Relaxed crystal structures

Ag2TiSnO6 (Cmmm), relaxed in r2SCAN+rVV10:
{"group": "Cmmm", "cell": {"a": 6.668, "b": 12.08, "c": 3.059}, "sites": [["Ag", "4e", 0.25, 0.25, 0], ["Ti", "2a", 0, 0, 0], ["Sn", "2c", 0.5, 0, 0.5], ["O", "4h", 0.1933, 0, 0.5], ["O", "4i", 0, 0.1569, 0], ["O", "4i", 0, 0.3823, 0]]}

Ag2TiSnO6 (Pn-3), relaxed in r2SCAN+rVV10:
{"group": "Pn-3", "origin": 2, "cell": {"a": 7.683}, "sites": [["Ag", "2a", 0.25, 0.25, 0.25], ["Ag", "6d", 0.25, 0.75, 0.75], ["Sn", "4b", 0, 0, 0], ["Ti", "4c", 0.5, 0.5, 0.5], ["O", "24h", 0.2564, 0.5512, 0.4385]]}

Ag2TiSnO6 (C2), relaxed in r2SCAN+rVV10:
{"group": "C2", "cell": {"a": 5.737, "b": 9.102, "c": 5.959, "beta": 110.39}, "sites": [["Ag", "2a", 0, 0, 0], ["Ag", "2b", 0, -0.018, 0.5], ["Ti", "2a", 0, 0.3343, 0], ["Sn", "2a", 0, 0.6645, 0], ["O", "4c", 0.6612, 0.9875, 0.2125], ["O", "4c", 0.2239, 0.169, 0.1599], ["O", "4c", 0.2329, 0.8353, 0.1665]]}

Ag2TiSnO6 (P2/m), relaxed in r2SCAN+rVV10:
{"group": "P2/m", "cell": {"a": 6.561, "b": 3.083, "c": 6.395, "beta": 111.23}, "sites": [["Ag", "1c", 0, 0, 0.5], ["Ag", "1h", 0.5, 0.5, 0.5], ["Sn", "1b", 0, 0.5, 0], ["Ti", "1d", 0.5, 0, 0], ["O", "2m", 0.1963, 0, -0.0198], ["O", "2n", 0.1433, 0.5, 0.3502], ["O", "2n", 0.5583, 0.5, 0.2045]]}

Ag2TiSnO6 (P2/m), relaxed in r2SCAN+rVV10:
{"group": "P2/m", "cell": {"a": 6.58, "b": 3.086, "c": 48.6, "beta": 90.75}, "sites": [["Ti", "2m", 0.2534, 0, 0.0342], ["Sn", "2n", 0.7534, 0.5, 0.0338], ["O", "2m", 0.5502, 0, 0.034], ["O", "2m", 0.9566, 0, 0.0339], ["O", "2n", 0.2511, 0.5, 0.0087], ["O", "2n", 0.2557, 0.5, 0.0597], ["Ti", "2m", 0.7603, 0, 0.1018], ["Sn", "2n", 0.2605, 0.5, 0.1023], ["O", "2m", 0.0574, 0, 0.1023], ["O", "2m", 0.4634, 0, 0.1021], ["O", "2n", 0.7582, 0.5, 0.0764], ["O", "2n", 0.7621, 0.5, 0.1272], ["Ti", "2m", 0.2677, 0, 0.1704], ["Sn", "2n", 0.7681, 0.5, 0.1696], ["O", "2m", 0.5639, 0, 0.1699], ["O", "2m", 0.9721, 0, 0.1693], ["O", "2n", 0.2666, 0.5, 0.145], ["O", "2n", 0.2682, 0.5, 0.1964], ["Ti", "2m", 0.7751, 0, 0.2378], ["Sn", "2n", 0.2766, 0.5, 0.2389], ["O", "2m", 0.0742, 0, 0.2405], ["O", "2m", 0.4777, 0, 0.2391], ["O", "2n", 0.7769, 0.5, 0.2116], ["O", "2n", 0.7734, 0.5, 0.2618], ["O", "2n", 0.2899, 0.5, 0.2831], ["Ag", "2n", 0.6088, 0.5, 0.2989], ["Ag", "2m", 0.1048, 0, 0.2993], ["O", "2n", 0.9262, 0.5, 0.3159], ["Ag", "2n", 0.857, 0.5, 0.3574], ["Ag", "2m", 0.3582, 0, 0.3568], ["O", "2n", 0.5491, 0.5, 0.3428], ["O", "2n", 0.1658, 0.5, 0.371], ["Ag", "2n", 0.1137, 0.5, 0.4143], ["Ag", "2m", 0.6123, 0, 0.414], ["O", "2n", 0.8033, 0.5, 0.4001], ["O", "2n", 0.4236, 0.5, 0.4281], ["Ag", "2n", 0.3705, 0.5, 0.4714], ["Ag", "2m", 0.87, 0, 0.4714], ["O", "2n", 0.0601, 0.5, 0.4577], ["O", "2n", 0.6808, 0.5, 0.4852]]}

TiSnO4 (P21/c), relaxed in r2SCAN+rVV10:
{"group": "P2_1/c", "cell": {"a": 6.178, "b": 4.678, "c": 5.578, "beta": 123.68}, "sites": [["Ti", "2a", 0, 0, 0], ["Sn", "2b", 0.5, 0, 0], ["O", "4e", 0.1409, 0.2979, 0.3069], ["O", "4e", 0.6598, 0.3157, 0.2982]]}

Ag2TiSnO6 (Pmmn), relaxed in r2SCAN+rVV10:
{"group": "Pmmn", "origin": 2, "cell": {"a": 7.627, "b": 7.783, "c": 7.64}, "sites": [["Ag", "2a", 0.25, 0.25, 0.2402], ["Ag", "2a", 0.25, 0.25, 0.7594], ["Ag", "2b", 0.25, 0.75, 0.2389], ["Ag", "2b", 0.25, 0.75, 0.7583], ["Ti", "4c", 0, 0, 0], ["Sn", "4d", 0, 0, 0.5], ["O", "4e", 0.25, 0.5456, 0.0485], ["O", "4e", 0.25, 0.5585, 0.4391], ["O", "4f", 0.4368, 0.25, 0.9468], ["O", "4f", 0.4293, 0.25, 0.5648], ["O", "8g", 0.5427, 0.4374, 0.2418]]}

Ag2TiSnO6 (P-1), relaxed in r2SCAN+rVV10:
{"group": "P-1", "cell": {"a": 6.568, "b": 3.089, "c": 24.324, "alpha": 90.21, "beta": 91.68, "gamma": 89.99}, "sites": [["Ag", "2i", 0.112, 0.5033, 0.3271], ["Ag", "2i", 0.1312, 0.9988, 0.5568], ["Ag", "2i", 0.371, 0.5006, 0.4427], ["Ag", "2i", 0.3844, 0.9994, 0.6735], ["Ti", "2i", 0.2266, 0.5308, 0.7962], ["Ti", "2i", 0.258, 0.5421, 0.069], ["Sn", "2i", 0.2419, 0.9981, 0.933], ["Sn", "2i", 0.275, 0.9997, 0.2063], ["O", "2i", 0.0381, 0.4985, 0.9336], ["O", "2i", 0.063, 0.9955, 0.6398], ["O", "2i", 0.0728, 0.5, 0.2094], ["O", "2i", 0.1804, 0.0015, 0.4714], ["O", "2i", 0.2255, 0.0022, 0.7482], ["O", "2i", 0.2283, 0.9979, 0.849], ["O", "2i", 0.2542, 0.0014, 0.0182], ["O", "2i", 0.2615, 0.9998, 0.1214], ["O", "2i", 0.2933, 0.0026, 0.2945], ["O", "2i", 0.4416, 0.0002, 0.5859], ["O", "2i", 0.4459, 0.4985, 0.9323], ["O", "2i", 0.4759, 0.4998, 0.2066]]}

Ag2TiSnO6 (P2), relaxed in r2SCAN+rVV10:
{"group": "P2", "cell": {"a": 6.568, "b": 3.093, "c": 48.673, "beta": 90.77}, "sites": [["Ti", "2e", 0.2534, 0.042, 0.0342], ["Sn", "2e", 0.7534, 0.5003, 0.0339], ["O", "2e", 0.5502, -0.0004, 0.034], ["O", "2e", 0.9566, -0.0004, 0.034], ["O", "2e", 0.2511, 0.4998, 0.0086], ["O", "2e", 0.2558, 0.4998, 0.0599], ["Ti", "2e", 0.7603, 0.0394, 0.102], ["Sn", "2e", 0.2605, 0.5005, 0.1024], ["O", "2e", 0.0575, -0.0002, 0.1024], ["O", "2e", 0.4634, -0.0002, 0.1022], ["O", "2e", 0.7582, 0.4997, 0.0764], ["O", "2e", 0.7623, 0.4998, 0.1275], ["Ti", "2e", 0.2677, 0.0446, 0.1706], ["Sn", "2e", 0.7681, 0.4992, 0.1699], ["O", "2e", 0.5638, -0.0014, 0.1701], ["O", "2e", 0.9721, -0.0015, 0.1696], ["O", "2e", 0.2664, 0.5006, 0.145], ["O", "2e", 0.2684, 0.4978, 0.1968], ["Ti", "2e", 0.7751, 0.0311, 0.238], ["Sn", "2e", 0.2767, 0.5005, 0.2393], ["O", "2e", 0.0742, 0.0001, 0.2408], ["O", "2e", 0.4776, 0.0002, 0.2393], ["O", "2e", 0.7766, 0.4982, 0.2118], ["O", "2e", 0.7734, 0.5039, 0.262], ["O", "2e", 0.29, 0.5, 0.2833], ["Ag", "2e", 0.6089, 0.5022, 0.2991], ["Ag", "2e", 0.1047, 0.0002, 0.2996], ["O", "2e", 0.9259, 0.5, 0.3162], ["Ag", "2e", 0.8569, 0.5024, 0.3576], ["Ag", "2e", 0.3581, 0.0029, 0.357], ["O", "2e", 0.5491, 0.5029, 0.3429], ["O", "2e", 0.1656, 0.5029, 0.3711], ["Ag", "2e", 0.1135, 0.5041, 0.4144], ["Ag", "2e", 0.6122, 0.0042, 0.414], ["O", "2e", 0.8029, 0.5042, 0.4001], ["O", "2e", 0.4237, 0.5042, 0.4282], ["Ag", "2e", 0.3705, 0.5048, 0.4714], ["Ag", "2e", 0.8699, 0.0049, 0.4714], ["O", "2e", 0.0597, 0.505, 0.4577], ["O", "2e", 0.6811, 0.505, 0.4853]]}
